Relaxed structures from a DFT study of a vacancy of Mo in free-standing monolayer 2H-MoS2

They can include metastable forms and reference structures, such as a clean host or a free molecule. Learned potentials proposed many of the starting structures, and made any amorphous part.

A slab (Mo35S72, charge +2, net moment 2 μB), relaxed in r2SCAN+rVV10:
107
Lattice="19.0338 0 0 -9.5169 16.4837 0 0 0 19" pbc="T T F"
S 6.342 1.837 7.945
S 9.514 1.837 7.941
S 12.687 1.838 7.938
S 15.878 1.824 7.946
S -1.588 4.608 7.942
S 1.587 4.604 7.945
S 4.761 4.575 7.947
S 7.931 4.58 7.944
S 11.1 4.58 7.942
S 14.27 4.578 7.942
S -3.177 7.33 7.944
S -0.001 7.336 7.943
S 3.175 7.328 7.945
S 6.347 7.322 7.943
S 9.516 7.323 7.943
S 12.684 7.324 7.942
S -4.758 10.067 7.944
S -1.587 10.073 7.943
S 1.584 10.072 7.942
S 4.755 10.065 7.941
S 7.934 10.068 7.94
S 11.099 10.069 7.942
S -6.32 12.803 7.941
S -3.164 12.815 7.941
S -0.002 12.819 7.941
S 3.16 12.813 7.936
S 6.319 12.801 7.933
S 9.518 12.838 7.945
S -4.736 15.556 7.943
S -1.583 15.569 7.943
S 1.578 15.569 7.939
S 4.73 15.555 7.932
S -0.003 1.841 8.009
S 3.152 1.821 7.958
S -7.921 15.558 8.003
S 7.903 15.551 7.975
Mo 6.354 0.007 9.503
Mo 9.516 0.004 9.499
Mo 12.678 0.007 9.495
Mo 4.751 2.743 9.506
Mo 7.93 2.749 9.502
Mo 11.102 2.749 9.499
Mo 14.281 2.743 9.498
Mo -1.575 2.788 9.502
Mo 1.573 2.788 9.511
Mo -0.001 5.511 9.505
Mo 3.183 5.499 9.505
Mo 6.346 5.493 9.504
Mo 9.516 5.494 9.501
Mo 12.686 5.493 9.501
Mo 15.849 5.499 9.503
Mo -1.588 8.244 9.502
Mo 1.587 8.244 9.503
Mo 4.762 8.239 9.502
Mo 7.932 8.24 9.501
Mo 11.1 8.24 9.501
Mo 14.27 8.239 9.502
Mo -3.172 10.986 9.502
Mo -0.001 10.989 9.5
Mo 3.17 10.986 9.499
Mo 6.345 10.977 9.497
Mo 9.516 10.996 9.499
Mo 12.687 10.977 9.502
Mo -7.89 13.725 9.499
Mo -4.745 13.728 9.503
Mo -1.584 13.736 9.501
Mo 1.583 13.736 9.497
Mo 4.743 13.727 9.495
Mo 7.888 13.726 9.492
Mo -6.316 16.452 9.51
Mo 6.314 16.452 9.493
S 15.876 1.819 11.048
S 0 1.859 11.021
S 9.514 12.841 11.048
S -7.911 15.558 11.014
S 7.924 15.565 10.988
S 3.157 1.822 11.06
S 6.346 1.836 11.062
S 9.517 1.835 11.059
S 12.688 1.835 11.056
S -1.59 4.607 11.066
S 1.588 4.611 11.068
S 4.763 4.577 11.064
S 7.933 4.579 11.061
S 11.101 4.579 11.059
S 14.269 4.575 11.059
S -3.178 7.33 11.06
S -0.001 7.338 11.064
S 3.176 7.332 11.062
S 6.348 7.324 11.061
S 9.516 7.324 11.06
S 12.684 7.323 11.06
S -4.758 10.067 11.06
S -1.586 10.074 11.06
S 1.586 10.075 11.059
S 4.757 10.069 11.058
S 7.933 10.071 11.058
S 11.097 10.07 11.059
S -6.322 12.804 11.064
S -3.162 12.814 11.062
S 0 12.821 11.058
S 3.162 12.816 11.058
S 6.321 12.806 11.056
S -4.73 15.553 11.066
S -1.58 15.569 11.059
S 1.581 15.569 11.055
S 4.733 15.555 11.055

A slab (Mo35S72, charge +2), relaxed in r2SCAN+rVV10:
107
Lattice="19.0338 0 0 -9.5169 16.4837 0 0 0 19" pbc="T T F"
S 6.334 1.84 7.93
S 9.51 1.837 7.94
S 7.922 4.576 7.941
S 11.095 4.575 7.948
S -3.171 7.331 7.948
S 6.335 7.308 7.94
S 9.512 7.309 7.936
S 12.688 7.315 7.94
S 7.924 10.042 7.925
S 11.116 10.043 7.919
S -4.742 10.054 7.934
S -1.573 10.072 7.941
S 1.592 10.073 7.944
S 4.748 10.051 7.934
S -6.274 12.744 7.902
S -3.141 12.803 7.92
S 0.014 12.82 7.937
S 6.311 12.791 7.901
S 9.509 12.798 7.87
S -7.837 15.46 7.903
S -4.727 15.551 7.914
S -1.57 15.566 7.926
S 1.582 15.575 7.944
S 4.729 15.579 7.94
S 3.139 1.818 7.956
S 12.684 1.846 7.97
S 0.031 1.905 8.02
S 15.876 1.854 7.999
S -1.581 4.591 7.982
S 1.59 4.635 7.968
S 4.746 4.575 7.952
S 14.264 4.578 7.958
S 0.003 7.34 7.954
S 3.17 7.326 7.954
S 3.177 12.825 7.953
S 8.164 15.743 8.453
Mo -7.861 13.707 9.391
Mo 6.362 0.001 9.477
Mo 9.512 0.004 9.496
Mo 12.669 0.004 9.518
Mo 15.707 0.051 9.531
Mo 4.744 2.738 9.501
Mo 7.92 2.746 9.496
Mo 11.085 2.749 9.51
Mo 1.561 2.804 9.499
Mo 14.274 2.763 9.538
Mo -0.003 5.533 9.529
Mo 3.182 5.508 9.524
Mo 6.339 5.485 9.505
Mo 9.508 5.489 9.5
Mo 12.679 5.498 9.509
Mo 15.837 5.514 9.513
Mo 4.76 8.235 9.505
Mo 7.924 8.225 9.49
Mo 11.101 8.23 9.492
Mo 14.273 8.24 9.5
Mo -1.584 8.253 9.508
Mo 1.59 8.251 9.512
Mo -3.161 10.984 9.492
Mo 0.01 10.994 9.5
Mo 3.179 10.984 9.499
Mo 6.339 10.968 9.482
Mo 9.531 10.979 9.462
Mo 12.695 10.956 9.488
Mo 7.898 13.576 9.469
Mo -4.726 13.714 9.472
Mo -1.576 13.734 9.489
Mo 1.585 13.744 9.501
Mo 4.784 13.75 9.5
Mo -6.307 16.432 9.503
Mo -1.575 2.821 9.61
S 8.201 15.682 10.546
S 3.145 1.808 11.045
S 6.336 1.822 11.049
S 7.941 10.06 11.03
S 11.097 10.062 11.043
S -6.331 12.818 11.019
S -3.158 12.815 11.047
S 3.18 12.821 11.047
S 9.544 12.82 11.001
S -4.707 15.542 11.033
S -7.85 15.556 10.982
S -1.587 15.565 11.047
S 9.497 1.831 11.061
S 12.66 1.84 11.075
S 15.838 1.835 11.13
S -0.046 1.966 11.099
S 1.588 4.613 11.086
S 4.761 4.564 11.071
S 7.925 4.571 11.059
S 11.087 4.582 11.065
S 14.256 4.603 11.081
S -1.616 4.677 11.099
S -3.18 7.349 11.067
S 3.179 7.34 11.074
S 6.347 7.316 11.06
S 9.51 7.32 11.053
S 12.68 7.33 11.06
S 0.001 7.361 11.08
S -4.753 10.07 11.052
S -1.58 10.085 11.06
S 1.593 10.085 11.064
S 4.763 10.064 11.056
S 0.003 12.825 11.056
S 6.339 12.788 11.06
S 1.563 15.569 11.067
S 4.717 15.553 11.099

A slab (Mo35S72, charge +2, net moment 2 μB), relaxed in r2SCAN+rVV10:
107
Lattice="19.0338 0 0 -9.5169 16.4837 0 0 0 19" pbc="T T F"
S 3.168 1.842 7.936
S 6.357 1.841 7.946
S 9.526 1.833 7.94
S 12.694 1.832 7.941
S -1.59 4.632 7.938
S 1.596 4.639 7.935
S 4.77 4.587 7.94
S 7.938 4.577 7.943
S 11.107 4.574 7.941
S 14.277 4.57 7.941
S -3.173 7.333 7.94
S 3.176 7.341 7.942
S 6.348 7.321 7.94
S 9.52 7.312 7.941
S 12.692 7.311 7.941
S -0.001 7.352 7.937
S 7.926 10.049 7.942
S 11.108 10.045 7.945
S -4.753 10.055 7.939
S -1.591 10.079 7.941
S 1.58 10.08 7.941
S 4.75 10.063 7.94
S -6.33 12.784 7.914
S -0.007 12.822 7.94
S 3.154 12.811 7.94
S 6.309 12.787 7.934
S 9.499 12.788 7.932
S 4.72 15.546 7.935
S -4.727 15.559 7.919
S -1.576 15.571 7.941
S 1.579 15.567 7.941
S 15.888 1.82 7.954
S 0.001 1.944 7.969
S -3.179 12.822 7.953
S 7.874 15.535 8.001
S -8.192 15.705 8.456
Mo 3.326 0.04 9.499
Mo 6.358 0.003 9.5
Mo 9.519 0.004 9.5
Mo 12.677 0.002 9.5
Mo 7.944 2.746 9.501
Mo 11.109 2.745 9.5
Mo 14.284 2.74 9.5
Mo -1.57 2.818 9.5
Mo 1.577 2.829 9.499
Mo 4.756 2.759 9.5
Mo 0.004 5.533 9.5
Mo 3.192 5.513 9.501
Mo 6.35 5.496 9.501
Mo 9.523 5.487 9.501
Mo 12.693 5.484 9.5
Mo 15.851 5.509 9.5
Mo 4.762 8.24 9.501
Mo 7.931 8.225 9.501
Mo 11.108 8.222 9.501
Mo 14.276 8.232 9.5
Mo -1.588 8.251 9.501
Mo 1.585 8.255 9.501
Mo -3.178 10.983 9.501
Mo -0.007 10.994 9.501
Mo 3.165 10.985 9.501
Mo 6.335 10.964 9.501
Mo 9.512 10.963 9.5
Mo 12.7 10.965 9.5
Mo 11.134 13.566 9.5
Mo -4.788 13.743 9.5
Mo -1.585 13.741 9.501
Mo 1.576 13.735 9.5
Mo 4.736 13.72 9.5
Mo 7.884 13.678 9.5
Mo 6.292 16.437 9.499
S -8.193 15.706 10.541
S 15.888 1.819 11.045
S 0.001 1.943 11.028
S -3.18 12.822 11.048
S 7.875 15.536 10.996
S 3.167 1.842 11.063
S 6.357 1.841 11.054
S 9.526 1.833 11.061
S 12.694 1.832 11.06
S -1.59 4.631 11.062
S 1.596 4.638 11.064
S 4.77 4.587 11.061
S 7.938 4.577 11.058
S 11.107 4.573 11.06
S 14.277 4.57 11.06
S -3.174 7.333 11.061
S 3.176 7.34 11.06
S 6.348 7.321 11.061
S 9.52 7.312 11.06
S 12.692 7.311 11.06
S -0.001 7.352 11.064
S 7.926 10.049 11.059
S 11.108 10.046 11.056
S -4.753 10.055 11.062
S -1.591 10.079 11.06
S 1.58 10.08 11.06
S 4.75 10.064 11.062
S -6.33 12.785 11.086
S -0.007 12.822 11.061
S 3.154 12.812 11.061
S 6.31 12.788 11.066
S 9.499 12.789 11.067
S 4.721 15.546 11.065
S -4.728 15.559 11.081
S -1.576 15.571 11.06
S 1.58 15.567 11.059

A slab (Mo35S72, charge +2, net moment 4 μB), relaxed in r2SCAN+rVV10:
107
Lattice="19.0338 0 0 -9.5169 16.4837 0 0 0 19" pbc="T T F"
S 6.372 1.842 7.943
S 9.53 1.833 7.939
S 12.699 1.833 7.941
S 3.201 1.88 7.929
S -1.582 4.637 7.927
S 4.783 4.6 7.941
S 7.947 4.58 7.941
S 11.114 4.573 7.942
S 14.28 4.571 7.942
S 1.607 4.651 7.924
S -3.176 7.334 7.942
S 3.178 7.346 7.938
S 6.351 7.323 7.939
S 9.524 7.312 7.941
S 12.695 7.314 7.94
S -0.002 7.354 7.94
S 7.925 10.042 7.941
S 11.108 10.045 7.944
S -4.758 10.064 7.94
S -1.595 10.083 7.941
S 1.576 10.079 7.94
S 4.745 10.058 7.938
S -6.344 12.798 7.922
S -0.013 12.824 7.94
S 3.148 12.808 7.94
S 6.293 12.766 7.923
S 9.489 12.771 7.93
S 4.71 15.535 7.925
S -4.739 15.579 7.921
S -1.577 15.573 7.939
S 1.577 15.567 7.94
S 15.895 1.812 7.956
S 0.023 1.926 8.041
S -3.188 12.83 7.953
S 7.858 15.498 8.037
S -8.222 15.735 8.47
Mo 6.362 0.005 9.499
Mo 9.52 0.004 9.499
Mo 12.678 -0.001 9.499
Mo 3.31 0.075 9.499
Mo 11.114 2.743 9.5
Mo 14.289 2.74 9.5
Mo 4.787 2.772 9.499
Mo 7.952 2.751 9.5
Mo -1.579 2.85 9.5
Mo 1.651 2.864 9.5
Mo -3.177 5.505 9.501
Mo 0.007 5.528 9.5
Mo 3.195 5.527 9.5
Mo 6.362 5.502 9.5
Mo 9.53 5.487 9.5
Mo 12.698 5.487 9.501
Mo 4.762 8.24 9.5
Mo 7.933 8.224 9.5
Mo 11.111 8.222 9.501
Mo 14.273 8.237 9.501
Mo -1.592 8.255 9.501
Mo 1.587 8.255 9.5
Mo -3.183 10.989 9.5
Mo -0.01 10.995 9.5
Mo 3.161 10.982 9.5
Mo 6.328 10.954 9.5
Mo 9.51 10.952 9.501
Mo 12.694 10.972 9.501
Mo 7.862 13.622 9.5
Mo 11.107 13.58 9.501
Mo -1.591 13.745 9.5
Mo 1.571 13.735 9.5
Mo 4.733 13.714 9.5
Mo -4.791 13.755 9.5
Mo 6.259 16.426 9.5
S -8.224 15.738 10.526
S 15.895 1.812 11.044
S 0.025 1.929 10.962
S -3.188 12.83 11.047
S 7.861 15.501 10.959
S 6.372 1.842 11.056
S 9.53 1.833 11.06
S 12.698 1.832 11.058
S 3.201 1.88 11.07
S -1.582 4.637 11.075
S 4.783 4.6 11.059
S 7.947 4.58 11.059
S 11.113 4.573 11.059
S 14.279 4.57 11.059
S 1.607 4.651 11.077
S -3.176 7.334 11.06
S 3.179 7.346 11.062
S 6.351 7.322 11.061
S 9.524 7.312 11.06
S 12.695 7.314 11.061
S -0.001 7.354 11.06
S 7.925 10.042 11.059
S 11.108 10.045 11.057
S -4.758 10.064 11.061
S -1.595 10.084 11.06
S 1.576 10.079 11.06
S 4.745 10.058 11.062
S -6.344 12.799 11.079
S -0.013 12.824 11.059
S 3.148 12.808 11.06
S 6.293 12.767 11.076
S 9.489 12.772 11.071
S 4.71 15.536 11.073
S -4.739 15.579 11.078
S -1.577 15.573 11.06
S 1.578 15.567 11.058

A slab (Mo35S72), relaxed in r2SCAN+rVV10:
107
Lattice="19.0338 0 0 -9.5169 16.4837 0 0 0 19" pbc="T T F"
S 6.338 1.836 7.944
S 7.93 4.58 7.949
S -3.174 7.332 7.947
S 0 7.339 7.947
S 9.517 7.326 7.948
S -4.752 10.066 7.946
S -1.584 10.073 7.947
S 1.583 10.072 7.948
S 4.749 10.066 7.945
S 7.935 10.078 7.944
S 11.099 10.079 7.947
S -6.31 12.788 7.944
S -3.156 12.81 7.939
S 0.001 12.817 7.947
S 3.157 12.813 7.945
S -7.856 15.5 7.91
S 7.85 15.548 7.947
S -4.732 15.556 7.946
S -1.575 15.565 7.942
S 3.139 1.81 7.956
S 9.519 1.835 7.951
S 12.7 1.831 7.957
S 15.905 1.812 7.978
S 0.024 1.893 7.962
S -1.586 4.595 7.965
S 1.593 4.618 7.959
S 4.753 4.574 7.952
S 11.104 4.577 7.951
S 14.278 4.567 7.952
S 3.172 7.332 7.951
S 6.346 7.324 7.95
S 12.687 7.323 7.951
S 6.318 12.806 7.955
S 9.507 12.862 7.951
S 1.58 15.566 7.95
S 4.722 15.557 7.961
Mo 6.362 0.001 9.495
Mo 9.516 -0.001 9.505
Mo 12.67 0 9.514
Mo 4.741 2.737 9.503
Mo 7.927 2.748 9.503
Mo 11.107 2.748 9.508
Mo 14.293 2.737 9.514
Mo -1.541 2.77 9.544
Mo 1.543 2.771 9.49
Mo 0 5.523 9.511
Mo 3.182 5.509 9.513
Mo 6.344 5.491 9.506
Mo 9.517 5.495 9.505
Mo 12.69 5.49 9.507
Mo 15.851 5.508 9.505
Mo -4.758 8.242 9.505
Mo -1.586 8.247 9.506
Mo 1.585 8.247 9.508
Mo 4.757 8.241 9.506
Mo 7.933 8.245 9.503
Mo 11.1 8.245 9.504
Mo -3.167 10.986 9.504
Mo -0.001 10.988 9.505
Mo 3.165 10.985 9.505
Mo 6.335 10.972 9.5
Mo 9.517 11.01 9.499
Mo 12.697 10.973 9.505
Mo -4.733 13.721 9.496
Mo -1.582 13.732 9.502
Mo 1.58 13.732 9.507
Mo 4.731 13.72 9.508
Mo -7.887 13.765 9.467
Mo 7.885 13.763 9.518
Mo -6.344 16.435 9.51
Mo 6.344 16.432 9.504
S 3.135 1.811 11.045
S -6.328 12.813 11.044
S 9.525 12.868 11.037
S -7.868 15.56 11.041
S -4.723 15.555 11.047
S 6.336 1.829 11.055
S 9.514 1.834 11.06
S 12.694 1.833 11.068
S 15.891 1.805 11.065
S -0.023 1.921 11.09
S -1.596 4.625 11.065
S 1.588 4.602 11.06
S 4.758 4.569 11.064
S 7.931 4.577 11.061
S 11.103 4.58 11.063
S 14.278 4.574 11.064
S -3.175 7.335 11.064
S -0.001 7.343 11.07
S 3.175 7.335 11.067
S 6.348 7.326 11.06
S 9.516 7.328 11.06
S 12.686 7.326 11.06
S -4.753 10.069 11.063
S -1.585 10.075 11.063
S 1.583 10.075 11.064
S 4.753 10.068 11.062
S 7.936 10.082 11.056
S 11.096 10.082 11.059
S -3.161 12.814 11.062
S -0.003 12.818 11.063
S 3.156 12.81 11.068
S 6.315 12.791 11.056
S 7.861 15.502 11.083
S -1.582 15.565 11.059
S 1.574 15.564 11.067
S 4.73 15.552 11.062

A slab (Mo35S72, net moment 2 μB), relaxed in r2SCAN+rVV10:
107
Lattice="19.0338 0 0 -9.5169 16.4837 0 0 0 19" pbc="T T F"
S 3.133 12.798 7.946
S 7.783 15.482 7.922
S 0.051 1.794 8.004
S 3.201 1.849 7.954
S 6.367 1.842 7.955
S 9.532 1.837 7.956
S 12.708 1.829 7.955
S 15.915 1.787 7.969
S -1.564 4.571 7.96
S 1.602 4.591 7.954
S 4.779 4.593 7.955
S 7.949 4.589 7.955
S 11.119 4.582 7.955
S 14.293 4.563 7.956
S -3.171 7.319 7.957
S -0.001 7.324 7.954
S 3.173 7.327 7.953
S 6.357 7.336 7.955
S 9.528 7.337 7.955
S 12.694 7.328 7.956
S -4.764 10.078 7.957
S -1.596 10.068 7.955
S 1.57 10.063 7.953
S 4.74 10.058 7.951
S 7.938 10.09 7.954
S 11.098 10.097 7.956
S -6.341 12.844 7.959
S -3.175 12.821 7.954
S -0.017 12.812 7.953
S 6.285 12.779 7.953
S 9.505 12.889 7.969
S 4.693 15.537 7.953
S -7.942 15.632 8.006
S -4.74 15.576 7.954
S -1.585 15.569 7.953
S 1.564 15.56 7.951
Mo 3.21 0.029 9.516
Mo 6.362 0.009 9.512
Mo 9.513 0 9.511
Mo -1.507 2.733 9.511
Mo 11.121 2.75 9.51
Mo 14.308 2.728 9.51
Mo 1.628 2.766 9.516
Mo 4.784 2.762 9.513
Mo 7.95 2.757 9.511
Mo -3.163 5.483 9.512
Mo 0.012 5.498 9.513
Mo 3.189 5.505 9.512
Mo 6.363 5.506 9.511
Mo 9.533 5.504 9.511
Mo 12.705 5.492 9.511
Mo -4.757 8.243 9.512
Mo -1.588 8.237 9.512
Mo 1.582 8.236 9.511
Mo 4.757 8.238 9.51
Mo 7.942 8.256 9.51
Mo 11.108 8.256 9.511
Mo -6.35 11.003 9.512
Mo -3.177 10.99 9.512
Mo -0.013 10.982 9.511
Mo 3.151 10.975 9.51
Mo 6.323 10.964 9.509
Mo 9.516 11.026 9.509
Mo -4.751 13.745 9.512
Mo -1.593 13.736 9.511
Mo 1.563 13.725 9.51
Mo 4.704 13.705 9.508
Mo 7.841 13.745 9.506
Mo -7.904 13.81 9.51
Mo 6.309 16.403 9.504
Mo 3.141 16.477 9.51
S 0.053 1.803 11.032
S 15.915 1.783 11.046
S 9.503 12.89 11.047
S -7.931 15.629 11.029
S 6.369 1.842 11.068
S 9.533 1.837 11.066
S 12.709 1.829 11.065
S 3.204 1.85 11.076
S -1.565 4.57 11.064
S 1.603 4.595 11.073
S 4.78 4.594 11.068
S 7.95 4.59 11.067
S 11.119 4.582 11.066
S 14.293 4.561 11.066
S -3.171 7.319 11.066
S -0.001 7.325 11.07
S 3.174 7.328 11.07
S 6.357 7.337 11.065
S 9.528 7.338 11.066
S 12.693 7.328 11.066
S -4.765 10.078 11.066
S -1.595 10.068 11.068
S 1.571 10.064 11.069
S 4.741 10.059 11.068
S 7.938 10.091 11.065
S 11.096 10.097 11.065
S -6.342 12.844 11.064
S -3.175 12.821 11.07
S -0.016 12.813 11.069
S 3.135 12.799 11.072
S 6.287 12.781 11.062
S 4.697 15.538 11.062
S 7.796 15.487 11.078
S -4.737 15.575 11.073
S -1.584 15.569 11.07
S 1.566 15.56 11.069

A slab (Mo35S72), relaxed in r2SCAN+rVV10:
107
Lattice="19.0338 0 0 -9.5169 16.4837 0 0 0 19" pbc="T T F"
S 7.849 15.52 7.828
S 6.323 12.749 7.911
S 4.686 15.585 7.911
S 9.501 1.84 8.048
S 12.673 1.852 8.024
S 15.862 1.863 7.979
S -0.004 1.96 8.03
S 14.265 4.586 8.049
S -1.6 4.651 8.034
S -3.18 7.343 8.05
S 3.175 7.332 8.042
S 6.344 7.307 8.048
S -0.002 7.353 8.04
S 4.752 10.046 8.011
S 7.94 10.048 8.024
S -4.747 10.058 8.049
S -1.584 10.074 8.041
S 1.583 10.072 8.023
S 11.104 10.06 8.048
S -6.288 12.772 8.033
S -3.149 12.805 8.039
S -0.002 12.818 8.022
S 3.155 12.81 7.985
S 9.544 12.805 7.978
S -7.82 15.498 8.028
S -1.579 15.567 8.041
S 1.56 15.576 8.011
S 3.106 1.793 8.096
S 6.322 1.832 8.06
S 1.589 4.628 8.055
S 4.747 4.559 8.06
S 7.922 4.574 8.061
S 11.094 4.583 8.057
S 9.516 7.315 8.057
S 12.684 7.323 8.063
S -4.714 15.546 8.054
Mo 7.861 13.704 9.437
Mo 6.282 16.438 9.437
Mo -1.582 2.8 9.548
Mo 6.338 10.981 9.55
Mo -7.882 13.713 9.546
Mo 4.778 13.747 9.491
Mo 3.163 16.482 9.55
Mo 9.52 -0.001 9.593
Mo 4.727 2.729 9.62
Mo 7.917 2.743 9.614
Mo 11.097 2.745 9.6
Mo 14.279 2.731 9.578
Mo 1.521 2.81 9.626
Mo -3.185 5.518 9.604
Mo -0.004 5.539 9.602
Mo 3.179 5.517 9.608
Mo 6.334 5.485 9.614
Mo 9.509 5.49 9.617
Mo 12.684 5.488 9.614
Mo -4.758 8.242 9.615
Mo 4.76 8.245 9.594
Mo 7.926 8.237 9.6
Mo 11.095 8.24 9.614
Mo -1.585 8.255 9.604
Mo 1.589 8.258 9.595
Mo -6.331 10.966 9.603
Mo -3.16 10.983 9.604
Mo 0.01 10.995 9.587
Mo 3.179 10.991 9.562
Mo 9.505 11 9.578
Mo -4.722 13.71 9.601
Mo -1.57 13.73 9.595
Mo 1.592 13.741 9.561
S 8.66 15.99 9.634
Mo -6.322 16.395 9.626
Mo -3.149 16.478 9.607
S 15.919 1.748 11.07
S 12.699 1.811 11.133
S -1.599 4.601 11.143
S 1.604 10.095 11.14
S 4.762 10.093 11.128
S 7.918 10.092 11.133
S -6.332 12.799 11.142
S 0.028 12.825 11.139
S 3.212 12.843 11.087
S 6.357 12.87 11.059
S 9.474 12.912 11.069
S 1.605 15.561 11.128
S 4.808 15.553 11.059
S 3.109 1.794 11.155
S 6.328 1.823 11.169
S 9.516 1.824 11.159
S -0.012 1.959 11.158
S 1.584 4.643 11.165
S 4.743 4.568 11.17
S 7.921 4.573 11.172
S 11.1 4.568 11.168
S 14.28 4.552 11.154
S -3.17 7.336 11.168
S 6.338 7.328 11.159
S 9.506 7.328 11.168
S 12.684 7.323 11.17
S 0.003 7.356 11.163
S 3.176 7.35 11.158
S -4.749 10.07 11.168
S -1.569 10.083 11.157
S 11.083 10.09 11.153
S -3.144 12.808 11.162
S -7.827 15.494 11.156
S -4.703 15.533 11.164
S -1.563 15.559 11.158

A slab (Mo35S72, net moment 4 μB), relaxed in r2SCAN+rVV10:
107
Lattice="19.0338 0 0 -9.5169 16.4837 0 0 0 19" pbc="T T F"
S 6.345 1.833 7.948
S 9.519 1.833 7.945
S 12.699 1.831 7.941
S -1.579 4.61 7.941
S 1.592 4.612 7.94
S 4.761 4.58 7.949
S 7.933 4.578 7.947
S 11.106 4.577 7.945
S 14.282 4.57 7.943
S -3.173 7.331 7.944
S 0.001 7.341 7.943
S 3.174 7.333 7.945
S 6.346 7.323 7.947
S 9.518 7.322 7.945
S 12.69 7.322 7.944
S -4.758 10.071 7.943
S -1.587 10.075 7.943
S 1.582 10.073 7.943
S 4.75 10.064 7.942
S 7.929 10.067 7.944
S 11.102 10.07 7.944
S -6.333 12.815 7.94
S -3.168 12.817 7.943
S -0.005 12.819 7.942
S 3.156 12.81 7.938
S 6.315 12.795 7.931
S 9.517 12.826 7.944
S 4.733 15.546 7.934
S -4.75 15.56 7.942
S -1.586 15.568 7.944
S 1.579 15.566 7.941
S 0.013 1.845 8.016
S 3.164 1.825 7.953
S 15.902 1.809 7.954
S 7.919 15.542 7.997
S -7.951 15.577 8.007
Mo 6.35 -0.001 9.503
Mo 9.516 0 9.499
Mo 12.682 -0.001 9.495
Mo 4.757 2.748 9.505
Mo 7.934 2.747 9.503
Mo 11.11 2.745 9.499
Mo 14.293 2.736 9.497
Mo -1.552 2.793 9.501
Mo 1.596 2.796 9.506
Mo -3.175 5.5 9.5
Mo 0.004 5.519 9.503
Mo 3.179 5.509 9.505
Mo 6.347 5.493 9.504
Mo 9.52 5.492 9.502
Mo 12.695 5.489 9.499
Mo -4.759 8.241 9.5
Mo -1.587 8.248 9.501
Mo 1.586 8.248 9.503
Mo 4.757 8.241 9.503
Mo 7.932 8.239 9.501
Mo 11.105 8.238 9.5
Mo -6.342 10.984 9.499
Mo -3.172 10.988 9.499
Mo -0.003 10.99 9.5
Mo 3.166 10.984 9.5
Mo 6.334 10.974 9.499
Mo 9.515 10.987 9.499
Mo -7.914 13.718 9.498
Mo -4.752 13.731 9.5
Mo -1.585 13.736 9.5
Mo 1.58 13.733 9.498
Mo 4.737 13.719 9.495
Mo 7.891 13.699 9.495
Mo 6.322 16.429 9.493
Mo -6.323 16.473 9.503
S 15.9 1.805 11.04
S 0.012 1.852 10.999
S 7.923 15.548 10.982
S -7.957 15.578 10.991
S 3.164 1.824 11.056
S 6.347 1.832 11.059
S 9.523 1.832 11.056
S 12.701 1.829 11.052
S -1.581 4.609 11.063
S 1.59 4.614 11.069
S 4.761 4.58 11.06
S 7.935 4.578 11.059
S 11.108 4.575 11.055
S 14.281 4.567 11.054
S -3.174 7.33 11.056
S 0 7.342 11.062
S 3.174 7.335 11.062
S 6.347 7.325 11.058
S 9.519 7.323 11.057
S 12.691 7.321 11.055
S -4.758 10.071 11.056
S -1.588 10.076 11.057
S 1.582 10.076 11.058
S 4.751 10.068 11.059
S 7.929 10.07 11.055
S 11.102 10.071 11.055
S -6.335 12.816 11.059
S -3.168 12.817 11.057
S -0.003 12.82 11.057
S 3.158 12.812 11.057
S 6.315 12.799 11.061
S 9.514 12.829 11.05
S 4.735 15.546 11.055
S -4.749 15.557 11.061
S -1.583 15.567 11.057
S 1.582 15.566 11.054
